Relaxed point defects in Li8Cd4SbInSn2Te16 (Pm)

Each is one defect in a periodic cell, named by the atoms that it adds and removes. Nearby atoms may have rearranged, and its site needn't be the most stable one. Unless it was free, the lattice is the bulk crystal's, which may come from another functional.

One interstitial Ag atom (AgCd8In2Li16Sb2Sn4Te32), relaxed in r2SCAN with the lattice free:
65
Lattice="0.0098 -9.0668 -7.4905 0.0132 9.0587 -7.4806 15.7885 0.0151 22.4186" pbc="T T T"
Sb 1.379 -0.109 -11.334
Te 1.304 0.053 -8.493
Te 1.216 4.464 -8.377
Te 1.306 -4.509 -8.273
Li 2.555 -2.254 -7.508
Li 2.62 2.31 -7.457
Te 2.623 -6.767 -4.685
Te 2.695 -2.232 -4.69
Te 6.57 -0.001 -4.658
Te 2.699 6.597 -4.727
Te 2.619 2.315 -4.643
Cd 1.121 -4.419 -3.743
Li 5.36 -2.251 -3.706
Sb 1.32 0.014 -3.707
Li 5.302 2.234 -3.713
Cd 1.033 4.525 -3.557
Te 5.194 -6.768 -0.956
Te 9.289 -0.011 -0.966
Te 5.206 -2.315 -0.945
Te 1.371 -0.041 -0.91
Te 5.19 2.291 -0.94
Te 5.185 6.763 -0.945
Li 2.577 -2.397 -0.05
Sn 6.574 -4.547 -0.015
Cd 6.649 -0.004 -0.015
Li 2.557 2.308 -0.01
Sn 6.547 4.527 -0.008
Te 6.448 -4.561 2.758
Te 10.549 -2.208 2.797
Te 6.548 -0.014 2.838
Te 10.537 2.209 2.787
Te 6.425 4.522 2.766
Cd 9.119 -4.52 3.721
Sn 9.158 -0.002 3.748
Cd 9.106 4.528 3.717
Li 5.316 -2.283 3.756
Li 5.28 2.239 3.752
Te 9.275 0.012 6.513
Te 9.141 -4.509 6.581
Te 13.014 -2.274 6.575
Te 13.055 2.303 6.552
Te 9.163 4.523 6.579
Cd 14.414 0.018 7.384
Li 10.39 -6.784 7.482
Li 10.431 -2.253 7.509
Cd 6.638 -0.005 7.457
Li 10.48 2.269 7.473
Li 10.44 6.783 7.505
Te 10.531 -2.212 10.289
Te 14.492 0.033 10.304
Te 10.531 2.214 10.275
Te 14.291 4.568 10.321
Te 14.246 -4.503 10.369
Sn 9.15 -0.006 11.24
Li 13.155 -6.8 11.312
Li 13.156 -2.212 11.329
Ag 13.115 2.268 11.356
Li 13.151 6.801 11.354
Li 15.559 2.342 12.98
Te 13.003 -2.346 14.048
Te 13.054 2.288 14.153
In 14.447 -4.552 14.995
Cd 14.365 -0.121 14.954
In 14.39 4.631 15.098
Te 14.484 -0.009 17.828
